Relaxed crystal structures

YO (R-3m), relaxed in r2SCAN:
{"group": "R-3m", "cell": {"a": 3.596, "c": 19.363}, "sites": [["Y", "3a", 0, 0, 0], ["Y", "3b", 0, 0, 0.5], ["O", "6c", 0, 0, 0.1131]]}

CeO (Fm-3m), relaxed in r2SCAN:
{"group": "Fm-3m", "cell": {"a": 5.012}, "sites": [["Ce", "4a", 0, 0, 0], ["O", "4b", 0.5, 0.5, 0.5]]}

TbS (Fm-3m), relaxed in r2SCAN:
{"group": "Fm-3m", "cell": {"a": 5.538}, "sites": [["Tb", "4a", 0, 0, 0], ["S", "4b", 0.5, 0.5, 0.5]]}

CeTe (Fm-3m), relaxed in r2SCAN:
{"group": "Fm-3m", "cell": {"a": 6.445}, "sites": [["Ce", "4a", 0, 0, 0], ["Te", "4b", 0.5, 0.5, 0.5]]}

YPo (Fm-3m), relaxed in r2SCAN:
{"group": "Fm-3m", "cell": {"a": 6.336}, "sites": [["Y", "4a", 0, 0, 0], ["Po", "4b", 0.5, 0.5, 0.5]]}
